Relaxed surfaces of Te3ScAl2As (P3m1)

Miller indices refer to the conventional cell with roughly a = 4.0 Å, c = 13.8 Å. A slab's termination, or an adsorbate's site, needn't be the most stable one. Unless it was free, the lattice is the bulk crystal's, which may come from another functional.

A (0001) slab (2 Al, 1 As, 1 Sc and 3 Te atoms), relaxed in r2SCAN+rVV10 with the first 3 atoms held:
7
Lattice="4.1125 0 0 -2.0563 3.5616 0 0 0 25.1956" pbc="T T F"
Te 2.056 1.187 10.772
Al 2.056 1.187 13.337
As 0 0 14.121
Te 0 0 7.451
Sc 0 2.374 8.994
Al 0 0 16.521
Te 0 2.374 17.734

A (11-20) slab (12 Al, 6 As, 6 Sc and 18 Te atoms), relaxed in r2SCAN+rVV10:
42
Lattice="7.1231 0 0 0 13.6476 0 0 0 25.1813" pbc="T T F"
Te 4.64 3.451 6.965
Te 0.13 0.437 7.087
As 7.121 6.578 7.342
Te 2.362 10.092 7.282
Sc 2.35 1.834 7.732
Al 0.247 8.855 7.943
Al 4.963 5.711 8.038
Sc 5.97 1.708 9.232
Al 3.494 9.227 9.422
Te 3.594 0.119 9.48
Al 1.105 6.068 9.473
Te 5.888 10.41 9.459
Te 1.146 3.489 9.629
As 3.483 6.796 9.64
Te 7.103 0.165 11.438
Te 4.776 3.424 11.469
As 7.057 6.815 11.54
Te 2.326 10.406 11.538
Sc 2.398 1.67 11.644
Al 4.696 6.006 11.648
Al 7.056 9.249 11.578
Sc 5.96 1.67 13.537
Al 1.134 6.006 13.533
As 3.495 6.815 13.641
Al 3.495 9.249 13.603
Te 5.888 10.406 13.643
Te 3.542 0.165 13.743
Te 1.215 3.424 13.712
As 7.045 6.796 15.541
Te 4.708 3.489 15.553
Te 0.032 0.119 15.702
Al 4.667 6.068 15.708
Te 2.327 10.41 15.722
Al 7.056 9.227 15.759
Sc 2.408 1.708 15.949
Al 1.402 5.711 17.143
Al 3.808 8.855 17.238
Sc 5.912 1.834 17.45
As 3.56 6.578 17.84
Te 5.924 10.092 17.899
Te 3.691 0.437 18.095
Te 1.078 3.451 18.217

A (11-23) slab (12 Al, 6 As, 6 Sc and 18 Te atoms), relaxed in r2SCAN+rVV10 with the first 19 atoms held:
42
Lattice="7.1231 0 0 3.5616 14.977 0 0 0 28.5093" pbc="T T F"
Al 1.187 4.604 11.749
Sc 5.936 14.801 11.845
As 3.562 5.318 12.071
Te 4.749 1.42 12.566
Al 3.562 7.525 13.069
Te 7.123 12.523 13.071
Al 4.749 3.757 13.622
Te 5.936 8.621 13.564
Sc 9.497 13.954 13.718
As 7.123 4.471 13.945
Te 1.187 0.573 14.44
Al 7.123 6.678 14.943
Te 3.562 11.676 14.945
Te 2.374 7.774 15.438
Al 1.187 2.91 15.496
Sc 5.936 13.107 15.592
As 3.562 3.624 15.819
Te 8.31 14.703 16.313
Al 3.562 5.831 16.816
Te 7.237 0.527 7.278
Sc 2.372 1.515 8.36
Te 4.68 3.306 8.368
Te 7.145 14.212 9.285
Sc 5.955 0.753 9.756
As 7.238 6.02 10.038
Al 5.073 4.964 10.206
Te 1.138 2.253 10.763
Te 3.523 13.456 11.166
Al 7.45 7.844 11.532
Te 2.427 9.262 11.525
Te 7.18 10.97 17.116
Te 5.947 6.876 17.33
Sc 9.472 12.397 17.293
Al 4.7 2.072 17.394
As 7.078 2.787 17.621
Al 1.424 1.121 18.62
Te 4.68 13.611 18.58
Al 7.077 4.926 18.773
Te 2.358 6.002 19.221
As 3.6 1.654 19.561
Al 3.841 3.964 19.968
Te 5.952 4.835 21.089

A (11-22) slab (12 Al, 6 As, 6 Sc and 18 Te atoms), relaxed in r2SCAN+rVV10 with the first 16 atoms held:
42
Lattice="7.1231 0 0 0 14.2537 0 0 0 27.7146" pbc="T T F"
Sc 2.374 0.409 11.841
Al 3.562 8.203 12.042
Te 4.749 2.085 12.346
Te 5.936 9.355 12.389
Al 4.749 4.541 13.086
As 0 5.291 13.312
Te 3.562 12.565 13.356
Sc 5.936 14.069 13.81
Al 0 7.61 14.011
Te 1.187 1.492 14.315
Te 2.374 8.762 14.358
Al 1.187 3.948 15.055
As 3.562 4.698 15.281
Te 0 11.971 15.325
Sc 2.374 13.476 15.779
Al 3.562 7.017 15.98
Te 0.099 0.549 7.218
Te 4.656 3.445 7.955
Sc 2.351 1.669 8.183
As 0.049 6.354 9.217
Te 3.579 13.771 9.37
Al 5.009 5.321 9.586
Sc 5.95 1.097 9.652
Te 2.442 9.698 10.254
Te 1.133 2.718 10.472
Al 0.313 8.345 10.47
Al 1.135 5.213 11.098
Te 7.078 13.256 11.328
As 3.518 5.857 11.437
Te 4.673 0.978 16.22
Te 5.946 8.124 16.346
Al 4.693 3.409 17.07
As 7.078 4.117 17.176
Sc 5.871 13.079 17.51
Te 3.62 11.587 17.56
Al 7.091 6.393 18.032
Te 2.361 7.534 18.337
Al 1.426 2.606 18.392
Te 1.086 0.137 18.662
As 3.596 3.262 19.269
Al 3.829 5.611 19.354
Te 5.955 6.601 20.337
